Relaxed structures from a DFT study of an N vacancy near the interface of SiO2 on GaN(1-100)

They can include metastable forms and reference structures, such as a clean host or a free molecule. Learned potentials proposed many of the starting structures, and made any amorphous part.

A periodic cell (Ga80H4N79O70Si35, charge -3), relaxed in r2SCAN:
268
Lattice="12.7344 0 0 0 10.3688 0 -0.7418 0.9081 25.2844" pbc="T T T"
N 10.894 4.739 0.388
Ga 1.491 8.182 0.361
Ga 10.919 2.752 0.614
N 1.398 4.684 0.596
N 4.572 4.857 0.58
Ga 1.406 2.692 0.656
N 7.712 4.635 0.683
Ga 7.75 8.046 0.704
Ga 10.978 7.98 0.664
N 10.934 9.931 0.678
Ga 4.583 2.88 0.783
Ga 4.522 8.103 0.805
N 4.523 10.056 0.798
N 7.709 10.014 0.929
Ga 7.742 2.717 0.956
Ga 12.526 5.458 1.435
Ga 9.352 5.396 1.543
N 12.62 7.425 1.526
N 12.501 2.238 1.59
Ga 2.94 5.484 1.553
Ga 6.154 5.452 1.638
N 9.358 7.344 1.622
N 2.9 7.431 1.632
Ga 9.398 0.23 1.74
Ga 0.036 0.261 1.657
Ga 2.706 0.297 1.728
N 9.412 2.18 1.732
N 2.992 2.27 1.679
N 6.153 7.398 1.666
Ga 6.089 0.28 1.816
N 6.109 2.223 1.81
N 12.509 4.82 3.332
Ga 12.513 2.857 3.421
N 2.966 4.83 3.41
N 9.345 4.793 3.407
Ga 12.545 8.023 3.396
Ga 9.373 2.842 3.529
Ga 2.961 2.873 3.494
N 6.146 4.817 3.473
Ga 2.929 8.035 3.473
Ga 6.15 8.017 3.513
Ga 9.354 7.992 3.466
N 9.347 9.948 3.539
N 12.491 9.968 3.514
Ga 6.138 2.866 3.594
N 2.974 9.979 3.555
N 6.136 9.967 3.593
Ga 1.353 5.447 4.333
Ga 10.949 5.439 4.336
Ga 1.353 0.247 4.417
Ga 7.756 0.243 4.443
Ga 10.941 0.242 4.429
N 1.357 2.215 4.383
N 7.765 2.204 4.44
N 10.958 2.203 4.42
Ga 7.762 5.438 4.38
Ga 4.537 5.457 4.386
N 1.357 7.389 4.409
N 4.536 7.398 4.41
N 7.757 7.383 4.41
N 10.96 7.381 4.375
Ga 4.534 0.258 4.462
N 4.534 2.216 4.453
Ga 1.359 2.845 6.218
Ga 10.935 2.845 6.244
N 1.361 4.799 6.19
N 4.553 4.805 6.23
N 7.754 4.797 6.224
N 10.932 4.799 6.195
Ga 1.367 8.026 6.247
Ga 10.95 8.02 6.224
Ga 7.757 2.843 6.268
Ga 4.548 2.852 6.27
Ga 4.54 8.027 6.257
Ga 7.75 8.021 6.252
N 1.366 9.98 6.259
N 4.548 9.978 6.287
N 7.748 9.974 6.274
N 10.928 9.972 6.267
Ga 2.947 5.441 7.136
Ga 6.157 5.437 7.147
Ga 9.35 5.431 7.148
Ga 12.514 5.436 7.143
N 2.948 2.201 7.151
N 6.157 2.205 7.171
N 9.345 2.204 7.189
N 12.514 2.2 7.163
N -0.208 7.386 7.198
N 2.952 7.391 7.202
N 6.143 7.387 7.167
N 9.357 7.382 7.156
Ga 2.95 10.614 7.178
Ga 6.146 10.616 7.171
Ga 9.344 10.615 7.175
Ga 12.517 10.612 7.176
Ga -0.231 2.842 8.985
Ga 2.955 2.842 8.969
Ga 6.159 2.848 8.997
Ga 9.333 2.842 9.025
N -0.23 4.796 8.995
N 2.95 4.798 8.978
N 6.164 4.8 8.997
N 9.344 4.791 9.002
Ga -0.188 8.019 9.049
Ga 6.135 8.02 9.006
Ga 9.36 8.021 8.987
N -0.216 9.969 9.012
N 2.954 9.972 9.013
N 6.141 9.971 9.001
N 9.338 9.976 9.011
Ga 2.95 8.025 9.059
N 1.364 2.177 9.868
N 4.56 2.186 9.878
Ga 4.551 5.447 9.88
Ga 7.76 5.412 9.938
Ga 1.362 5.461 9.907
N 7.757 7.364 9.877
Ga 1.372 10.581 9.944
Ga 4.546 10.594 9.921
Ga 7.728 10.63 9.891
Ga 10.935 10.613 9.919
N 7.732 2.217 9.971
N 10.924 2.204 9.954
Ga 10.922 5.418 9.95
N 4.547 7.395 9.996
N 10.943 7.371 9.959
N 1.39 7.402 10.079
Ga 1.366 2.872 11.636
Ga 4.547 2.851 11.667
N 1.349 4.833 11.726
N 4.559 4.806 11.694
Ga 7.766 8.037 11.657
N 7.713 9.984 11.7
N 10.939 9.959 11.745
Ga 7.704 2.842 11.822
Ga 10.931 2.855 11.78
N 7.781 4.785 11.819
N 10.896 4.803 11.82
Ga 10.951 8.009 11.773
N 1.379 9.938 11.78
N 4.528 9.964 11.753
Ga 4.56 8.023 11.86
Ga 1.413 8.008 12.008
N 2.942 2.234 12.535
N -0.174 2.148 12.633
N 6.249 7.34 12.648
Ga 9.318 10.591 12.604
N 9.329 2.156 12.664
Ga 2.972 5.431 12.652
Ga 6.139 5.382 12.664
N 9.317 7.432 12.678
Ga -0.209 10.543 12.704
Ga 6.126 10.548 12.685
Ga 2.952 10.617 12.729
N 6.08 2.144 12.752
Ga -0.221 5.375 12.752
Ga 9.337 5.449 12.82
N -0.255 7.327 12.929
N 3.124 7.367 13.174
H 9.36 2.436 13.647
Si 0.027 2.772 14.249
Si 2.882 2.876 14.166
O 5.989 4.418 14.215
O 2.869 4.462 14.164
O 6.1 9.549 14.229
O 9.175 9.791 14.218
H 2.88 10.314 14.215
Si 5.743 2.846 14.341
O -0.205 4.352 14.275
Si 6.382 7.975 14.285
Si 9.225 8.194 14.275
O -0.233 9.622 14.302
Si 12.148 8.076 14.52
O 9.457 5.047 14.62
O 1.497 2.316 14.806
O 4.256 2.376 14.851
Si 3.655 7.463 14.912
O 7.841 7.62 14.932
O 5.242 7.093 15.025
O 10.605 7.766 14.983
O 11.639 1.946 15.082
O 6.651 2.151 15.46
O 3.677 8.914 15.701
O 0.171 7.372 15.767
O 2.886 6.431 15.899
Si 9.35 4.732 16.186
O 7.894 4.14 16.547
Si 11.374 2.331 16.619
O 10.381 3.572 16.654
Si 7.287 2.69 16.829
O 8.306 1.488 17.112
O 0.047 2.773 17.272
O 9.583 5.902 17.282
Si 3.896 9.179 17.289
Si 0.104 7.59 17.378
O 10.816 1.067 17.464
Si 2.802 6.424 17.521
O 0.395 9.176 17.566
O 2.798 10.317 17.657
O 1.255 6.605 17.965
O 3.632 7.735 17.994
O 5.283 9.647 18.016
O 6.349 2.887 18.112
Si 9.377 1.085 18.211
O 3.43 5.11 18.222
O 11.494 7.285 18.204
Si 1.432 10.008 18.469
Si 10.129 6.543 18.655
Si 0.43 2.53 18.818
O 9.013 10.028 18.8
O 0.809 0.988 19.049
O 1.638 3.488 19.163
O 8.98 7.53 19.21
O 4.143 2.747 19.303
O 9.393 2.23 19.36
Si 3.126 3.989 19.363
Si 5.724 2.515 19.54
Si 5.604 9.808 19.626
O 1.81 9.03 19.669
O 11.936 2.949 19.755
O 5.996 0.978 19.914
O 10.444 5.578 19.94
Si 8.548 8.925 19.874
O 6.928 8.954 20.041
Si 10.601 2.376 20.442
O 4.292 9.451 20.53
O 3.315 7.074 20.644
O 6.337 3.401 20.752
Si 2.899 8.618 20.765
O 10.932 0.88 20.917
O 3.237 4.539 20.868
O 8.174 5.265 21.151
O 5.517 5.839 21.187
Si 9.781 5.065 21.345
O 9.35 9.184 21.265
O 10.12 3.481 21.508
Si 6.687 4.768 21.549
Si 3.914 5.855 21.48
O 11.949 8.844 21.698
Si 10.714 9.909 21.813
O 2.024 8.716 22.1
O 10.365 5.788 22.696
Si 0.532 8.996 22.691
O 0.473 10.625 22.878
O 3.474 5.895 23.038
O 6.65 4.664 23.161
O 10.628 10.501 23.305
O 2.814 11.169 23.577
O 8.257 6.561 23.865
O 5.498 11.104 23.912
O 8.288 11.057 23.872
O 0.419 8.124 24.039
Si 9.861 6.495 24.098
O 5.632 6.832 24.079
Si 6.885 5.85 24.244
Si 1.268 11.197 24.165
Si 9.828 1.067 24.336
Si 4.04 6.67 24.344
O 10.333 7.992 24.334
O 10.12 2.646 24.361
Si 4.053 1.3 24.464
O 4.043 2.902 24.507
O 3.496 8.154 24.495
H 7.056 8.735 24.48
Si 6.924 1.193 24.578
O 0.797 2.326 24.572
O 7.014 2.77 24.665
H 0.677 5.998 24.938

A periodic cell (Ga80H4N79O70Si35, charge +3), relaxed in r2SCAN:
268
Lattice="12.7344 0 0 0 10.3688 0 -0.7418 0.9081 25.2844" pbc="T T T"
N 10.89 4.732 0.395
Ga 10.877 2.789 0.559
N 4.584 4.875 0.625
Ga 1.379 7.786 0.587
Ga 10.923 7.938 0.609
Ga 7.745 8.032 0.636
N 10.837 9.905 0.642
N 4.595 10.044 0.641
Ga 1.425 2.778 0.706
N 1.399 4.736 0.65
N 7.713 4.654 0.669
Ga 4.552 8.062 0.724
Ga 4.657 2.954 0.784
N 7.711 10.009 0.833
Ga 7.753 2.75 0.911
Ga 9.328 5.391 1.538
Ga 12.448 5.385 1.475
N 12.528 2.199 1.553
Ga 2.996 5.466 1.601
Ga 6.189 5.469 1.644
N 9.344 7.341 1.586
N 6.149 7.418 1.631
N 12.544 7.367 1.559
N 2.917 7.451 1.636
Ga 9.291 0.242 1.727
Ga 12.175 0.354 1.712
N 9.42 2.18 1.71
N 3.017 2.27 1.659
Ga 6.195 0.286 1.777
Ga 3.309 0.428 1.81
N 6.13 2.218 1.797
N 12.506 4.801 3.335
N 2.972 4.834 3.419
N 9.348 4.794 3.395
Ga 12.529 7.991 3.439
N 2.968 9.992 3.45
N 12.529 9.965 3.39
Ga 9.371 2.847 3.523
Ga 2.975 2.897 3.541
Ga 12.52 2.86 3.461
N 6.155 4.821 3.464
Ga 2.945 8.025 3.506
Ga 6.159 8.015 3.5
Ga 9.345 7.982 3.453
N 9.346 9.944 3.505
N 6.137 9.971 3.54
Ga 6.164 2.873 3.595
Ga 10.917 0.238 4.442
Ga 1.363 0.277 4.388
N 1.369 2.22 4.364
N 4.546 2.215 4.431
N 7.777 2.199 4.424
N 10.966 2.187 4.394
Ga 1.354 5.445 4.357
Ga 7.768 5.436 4.395
Ga 10.931 5.43 4.359
Ga 4.565 5.458 4.409
N 1.361 7.398 4.391
N 4.542 7.405 4.391
N 7.756 7.383 4.387
N 10.953 7.38 4.363
Ga 7.759 0.243 4.454
Ga 4.579 0.268 4.488
Ga 1.366 2.845 6.246
N 1.364 4.797 6.177
N 4.559 4.802 6.22
N 7.761 4.79 6.213
N 10.936 4.79 6.185
Ga 10.952 8.004 6.248
N 1.373 9.979 6.189
N 10.948 9.959 6.229
Ga 7.766 2.838 6.277
Ga 10.939 2.838 6.257
Ga 4.559 2.852 6.286
Ga 1.372 8.023 6.266
Ga 4.548 8.016 6.275
Ga 7.754 8.012 6.259
N 4.545 9.968 6.258
N 7.751 9.965 6.251
N 2.955 2.197 7.133
N 6.163 2.195 7.149
N 12.521 2.191 7.144
Ga 2.954 5.435 7.15
N 9.36 7.372 7.14
N 9.354 2.191 7.168
Ga 6.167 5.428 7.163
Ga 9.352 5.42 7.165
Ga 12.515 5.428 7.161
N -0.199 7.379 7.188
N 2.954 7.387 7.185
N 6.147 7.378 7.151
Ga -0.203 10.606 7.175
Ga 2.949 10.613 7.178
Ga 6.154 10.61 7.18
Ga 9.35 10.605 7.177
Ga -0.226 2.83 8.998
Ga 2.961 2.832 8.983
Ga 6.165 2.835 9.005
Ga 9.34 2.828 9.034
N -0.223 4.785 8.981
N 2.953 4.788 8.961
N 6.168 4.787 8.982
N 9.351 4.777 8.986
Ga 6.14 8.008 9.019
Ga 9.368 8.008 8.998
N -0.203 9.957 8.983
N 2.954 9.963 8.982
N 6.142 9.958 8.977
N 9.349 9.963 8.983
Ga -0.179 8.01 9.073
Ga 2.955 8.019 9.074
N 1.369 2.167 9.855
N 4.564 2.176 9.86
N 7.739 2.201 9.945
N 10.931 2.19 9.934
Ga 1.368 5.447 9.919
Ga 4.556 5.432 9.887
Ga 7.766 5.397 9.946
N 7.762 7.349 9.854
N 10.951 7.357 9.942
Ga 4.548 10.585 9.922
Ga 7.735 10.615 9.89
Ga 10.944 10.599 9.92
Ga 10.926 5.403 9.961
N 4.549 7.382 9.977
Ga 1.379 10.572 9.953
N 1.4 7.391 10.073
Ga 1.375 2.856 11.648
Ga 4.549 2.833 11.675
N 1.359 4.819 11.716
N 4.557 4.79 11.679
Ga 7.772 8.02 11.655
N 4.529 9.945 11.729
N 10.947 9.939 11.722
N 7.72 9.965 11.675
Ga 7.709 2.822 11.825
Ga 10.938 2.836 11.789
N 7.782 4.763 11.791
N 10.902 4.783 11.8
Ga 10.957 7.99 11.781
N 1.386 9.92 11.764
Ga 4.572 8.012 11.866
Ga 1.414 8.002 12.041
N 2.946 2.211 12.524
N -0.167 2.132 12.612
N 9.334 2.133 12.642
N 6.249 7.319 12.613
N 9.321 7.405 12.65
Ga 9.325 10.569 12.604
N 6.086 2.126 12.72
Ga 2.98 5.402 12.666
Ga 6.144 5.365 12.663
Ga -0.206 10.533 12.704
Ga 6.133 10.533 12.677
Ga 2.961 10.601 12.735
Ga -0.217 5.355 12.758
Ga 9.336 5.425 12.818
N -0.244 7.307 12.907
N 3.097 7.356 13.124
H 9.361 2.41 13.627
Si 2.888 2.85 14.172
O 2.872 4.438 14.163
O 5.992 4.392 14.187
O 6.087 9.522 14.194
O 9.171 9.758 14.196
H 2.892 10.247 14.208
Si 0.029 2.745 14.25
Si 5.754 2.821 14.333
O -0.202 4.327 14.256
Si 6.375 7.951 14.266
Si 9.222 8.162 14.265
O -0.226 9.598 14.274
Si 12.153 8.057 14.52
O 9.423 5.004 14.588
O 1.5 2.282 14.787
O 4.268 2.34 14.824
Si 3.637 7.463 14.92
O 7.832 7.583 14.895
O 10.61 7.724 14.946
O 5.213 7.061 14.954
O 11.639 1.91 15.056
O 6.67 2.119 15.427
O 3.69 8.894 15.733
O 0.183 7.362 15.755
O 2.872 6.423 15.888
Si 9.325 4.694 16.164
O 7.878 4.099 16.544
Si 11.348 2.29 16.594
O 10.361 3.534 16.605
Si 7.256 2.655 16.828
O 8.218 1.416 17.153
O 9.573 5.88 17.239
O 0.01 2.733 17.272
Si 3.905 9.144 17.335
O 10.771 1.029 17.426
Si 0.107 7.559 17.373
Si 2.784 6.396 17.515
O 0.434 9.13 17.59
O 2.821 10.288 17.73
O 1.236 6.551 17.959
O 3.601 7.702 18.035
O 6.279 2.89 18.082
O 5.304 9.592 18.057
Si 9.352 1.074 18.202
O 3.424 5.086 18.219
O 11.477 7.284 18.176
Si 1.435 9.983 18.504
Si 10.112 6.539 18.6
Si 0.405 2.496 18.811
O 9.063 10.053 18.908
O 0.77 0.952 19.071
O 1.631 3.431 19.16
O 8.964 7.521 19.176
O 9.388 2.281 19.296
O 4.139 2.762 19.418
Si 3.097 3.981 19.358
Si 5.729 2.524 19.538
Si 5.649 9.816 19.646
O 11.944 2.929 19.798
O 1.789 9.053 19.769
O 6.03 0.993 19.921
O 10.432 5.584 19.908
Si 8.574 8.895 19.893
O 6.964 8.969 20.121
Si 10.553 2.417 20.404
O 4.333 9.486 20.577
O 6.369 3.422 20.753
Si 2.918 8.74 20.847
O 3.117 4.592 20.863
O 3.207 7.176 20.943
O 10.803 0.927 20.967
O 8.146 5.363 21.148
O 5.449 5.839 21.208
Si 9.744 5.085 21.284
O 9.448 9.057 21.299
O 10.052 3.504 21.491
Si 6.673 4.809 21.51
Si 3.853 5.845 21.514
Si 10.705 9.939 21.809
O -0.62 9.082 21.851
O 2.111 9.124 22.229
O 0.55 0.933 22.407
O 10.338 5.771 22.685
Si 0.661 9.632 22.664
O 3.491 5.743 23.118
O 6.69 4.746 23.155
O 10.699 10.492 23.349
O 2.889 1.126 23.38
Si 1.448 1.768 23.372
O 8.317 11.078 23.784
O 5.537 11.158 23.799
O 8.282 6.698 23.957
Si 9.887 6.495 24.056
O 5.617 6.897 24.134
Si 6.902 5.928 24.217
Si 9.833 1.089 24.264
O 0.918 2.865 24.326
Si 4.033 6.625 24.335
O 10.558 7.921 24.346
O 0.608 9.577 24.324
Si 4.157 1.414 24.362
O 10.201 2.642 24.361
H 7.054 8.797 24.407
Si 6.963 1.223 24.482
O 4.113 2.995 24.509
O 3.362 8.068 24.491
O 7.058 2.791 24.63
H 0.695 5.888 24.941

A periodic cell (Ga80H4N79O70Si35, charge +2, net moment 1 μB), relaxed in r2SCAN:
268
Lattice="12.7344 0 0 0 10.3688 0 -0.7418 0.9081 25.2844" pbc="T T T"
N 10.904 4.724 0.396
Ga 1.419 2.777 0.58
Ga 10.906 2.765 0.571
N 4.6 4.858 0.612
Ga 10.927 7.948 0.624
N 10.872 9.907 0.634
O 1.5 10.127 0.617
N 7.732 4.648 0.667
N 1.411 4.796 0.668
Ga 1.39 7.85 0.722
Ga 7.754 8.039 0.671
Ga 4.625 2.907 0.765
Ga 4.592 8.063 0.792
N 4.652 10.026 0.84
Ga 7.748 2.737 0.906
N 7.72 10.011 0.878
Ga 9.344 5.384 1.538
Ga 12.466 5.388 1.479
Ga 12.383 0.313 1.594
N 12.525 2.212 1.556
Ga 6.198 5.443 1.647
Ga 3.01 5.455 1.604
N 9.36 7.335 1.598
N 12.534 7.378 1.586
Ga 9.339 0.24 1.724
N 9.416 2.179 1.693
N 2.995 2.273 1.654
N 2.953 7.436 1.673
N 6.181 7.389 1.666
Ga 6.197 0.295 1.844
Ga 3.124 0.381 1.761
N 6.128 2.23 1.798
N 12.514 4.804 3.34
Ga 12.527 2.851 3.428
N 2.986 4.832 3.428
N 9.359 4.793 3.396
N 12.543 9.981 3.371
Ga 9.38 2.842 3.507
Ga 2.975 2.886 3.509
N 6.166 4.819 3.474
Ga 2.962 8.044 3.53
Ga 6.177 8.018 3.521
Ga 9.36 7.989 3.458
Ga 12.535 8.019 3.457
N 9.365 9.947 3.509
N 2.971 10 3.486
Ga 6.162 2.872 3.591
N 6.165 9.967 3.599
Ga 1.363 5.445 4.346
Ga 10.956 0.244 4.403
Ga 1.367 0.277 4.388
N 1.37 2.224 4.364
N 4.548 2.218 4.432
N 7.786 2.203 4.421
N 10.972 2.195 4.389
Ga 7.781 5.436 4.389
Ga 10.946 5.431 4.351
Ga 4.57 5.458 4.405
N 1.368 7.399 4.399
N 4.557 7.405 4.408
N 7.778 7.381 4.401
N 10.963 7.382 4.373
Ga 7.784 0.246 4.462
Ga 4.567 0.268 4.473
Ga 10.946 2.842 6.237
Ga 1.371 2.85 6.225
N 1.371 4.804 6.176
N 4.569 4.807 6.223
N 7.771 4.796 6.214
N 10.944 4.796 6.184
Ga 10.961 8.018 6.241
N 1.376 9.985 6.199
N 10.96 9.971 6.215
Ga 7.775 2.843 6.264
Ga 4.563 2.855 6.27
Ga 1.379 8.03 6.261
Ga 4.559 8.028 6.273
Ga 7.768 8.02 6.257
N 4.553 9.978 6.263
N 7.769 9.971 6.265
N -0.208 2.2 7.138
N 2.96 2.205 7.128
N 6.171 2.204 7.144
Ga 2.961 5.442 7.137
Ga 12.523 5.436 7.146
N 9.372 7.38 7.142
N 9.364 2.201 7.164
Ga 6.176 5.436 7.151
Ga 9.362 5.429 7.153
N -0.192 7.387 7.187
N 2.962 7.394 7.184
N 6.159 7.386 7.152
Ga -0.199 10.616 7.162
Ga 2.957 10.621 7.166
Ga 6.161 10.618 7.166
Ga 9.369 10.615 7.164
Ga -0.22 2.841 8.979
Ga 2.966 2.843 8.965
Ga 6.172 2.846 8.988
Ga 9.347 2.84 9.018
N -0.217 4.797 8.973
N 2.959 4.799 8.954
N 6.176 4.798 8.976
N 9.358 4.789 8.981
Ga 6.15 8.022 9.005
Ga 9.375 8.021 8.986
N -0.2 9.969 8.978
N 2.96 9.975 8.978
N 6.151 9.97 8.973
N 9.359 9.976 8.98
Ga -0.174 8.022 9.057
Ga 2.962 8.031 9.057
N 1.374 2.18 9.843
N 4.57 2.188 9.848
N 7.77 7.362 9.847
N 7.746 2.215 9.937
N 10.938 2.203 9.926
Ga 4.564 5.445 9.868
Ga 7.773 5.41 9.931
Ga 10.934 5.416 9.944
Ga 1.374 5.458 9.9
N 10.957 7.37 9.934
Ga 1.383 10.585 9.933
Ga 4.555 10.598 9.906
Ga 7.743 10.629 9.874
Ga 10.951 10.614 9.909
N 4.556 7.394 9.965
N 1.406 7.402 10.062
Ga 1.378 2.871 11.627
Ga 7.776 8.038 11.639
Ga 4.554 2.848 11.653
N 1.361 4.832 11.701
N 4.564 4.805 11.663
N 1.388 9.934 11.747
N 4.533 9.961 11.719
N 7.725 9.982 11.666
N 10.951 9.956 11.715
Ga 7.715 2.838 11.809
Ga 10.943 2.851 11.772
N 7.788 4.779 11.783
N 10.909 4.797 11.787
Ga 4.578 8.028 11.839
Ga 10.959 8.008 11.762
Ga 1.415 8.015 12.009
N 2.951 2.23 12.505
N -0.162 2.147 12.599
N 9.339 2.151 12.632
Ga 2.984 5.411 12.639
Ga 6.149 5.383 12.643
N 6.252 7.338 12.599
N 9.324 7.424 12.637
Ga 9.329 10.586 12.591
N 6.09 2.144 12.705
Ga -0.213 5.369 12.74
Ga -0.199 10.547 12.687
Ga 2.961 10.619 12.712
Ga 6.136 10.55 12.662
Ga 9.345 5.444 12.796
N -0.242 7.322 12.883
N 3.1 7.366 13.09
H 9.367 2.428 13.616
O 2.881 4.453 14.143
Si 0.036 2.762 14.232
Si 2.892 2.866 14.152
O -0.193 4.343 14.242
O 5.987 4.416 14.171
Si 6.377 7.969 14.249
Si 9.222 8.181 14.249
O 6.096 9.541 14.184
O 9.167 9.777 14.186
H 2.874 10.29 14.186
Si 5.753 2.843 14.31
O -0.219 9.611 14.258
Si 12.154 8.07 14.49
O 9.471 5.03 14.567
O 1.506 2.301 14.773
O 4.271 2.355 14.807
O 5.212 7.083 14.938
Si 3.632 7.474 14.865
O 7.834 7.597 14.882
O 10.612 7.75 14.93
O 11.649 1.926 15.041
O 6.673 2.155 15.409
O 3.663 8.921 15.645
O 0.179 7.352 15.715
O 2.862 6.445 15.841
Si 9.365 4.72 16.14
O 7.91 4.137 16.498
Si 11.364 2.3 16.581
O 10.398 3.562 16.597
Si 7.256 2.714 16.8
O 8.2 1.467 17.146
O 9.606 5.902 17.219
Si 3.897 9.191 17.236
O 0.03 2.701 17.271
Si 0.104 7.599 17.323
O 10.755 1.044 17.396
Si 2.796 6.439 17.468
O 0.389 9.191 17.477
O 2.795 10.323 17.625
O 1.254 6.624 17.924
O 5.295 9.688 17.921
O 6.275 2.993 18.041
O 3.648 7.742 17.951
Si 9.344 1.121 18.181
O 3.414 5.124 18.176
O 11.489 7.329 18.152
Si 1.417 9.996 18.404
Si 10.124 6.582 18.577
Si 0.427 2.488 18.815
O 9.046 10.099 18.879
O 0.788 0.936 19.082
O 1.658 3.429 19.119
O 8.954 7.562 19.11
O 9.401 2.335 19.263
Si 3.096 4.041 19.344
O 4.173 2.854 19.437
Si 5.76 2.601 19.507
Si 5.631 9.898 19.513
O 1.795 8.958 19.577
O 6.065 1.052 19.816
O 11.96 2.926 19.79
Si 8.516 8.924 19.82
O 10.449 5.658 19.902
O 6.901 8.989 19.987
Si 10.547 2.47 20.392
O 4.287 9.607 20.408
O 6.444 3.453 20.724
Si 2.923 8.789 20.691
O 3.074 4.713 20.813
O 3.306 7.273 20.947
O 10.736 0.983 20.984
O 8.161 5.437 21.126
O 5.461 5.835 21.212
Si 9.757 5.153 21.278
O 9.322 9.099 21.257
O 10.051 3.568 21.459
Si 6.708 4.836 21.509
Si 3.867 5.9 21.514
O 11.983 9.096 21.665
Si 10.574 9.974 21.771
O 2.03 9.252 21.99
Si 0.549 9.593 22.433
O 10.356 5.816 22.678
O 0.398 0.836 22.866
O 6.755 4.751 23.145
O 3.486 5.804 23.106
O 10.586 10.424 23.33
O 8.253 11.09 23.809
O 2.679 11.113 23.901
O 5.449 11.082 23.884
O 8.305 6.711 23.965
Si 9.909 6.5 24.079
O 5.639 6.88 24.116
Si 6.93 5.929 24.225
O 0.706 9.264 24.166
Si 9.783 1.07 24.274
O 10.168 2.622 24.346
Si 4.052 6.645 24.347
Si 1.148 10.937 24.269
O 10.587 7.922 24.365
H 7.053 8.788 24.443
Si 6.888 1.2 24.523
Si 4.064 1.296 24.514
O 3.979 2.883 24.505
O 3.425 8.108 24.516
O 6.929 2.775 24.627
H 0.706 5.975 24.967
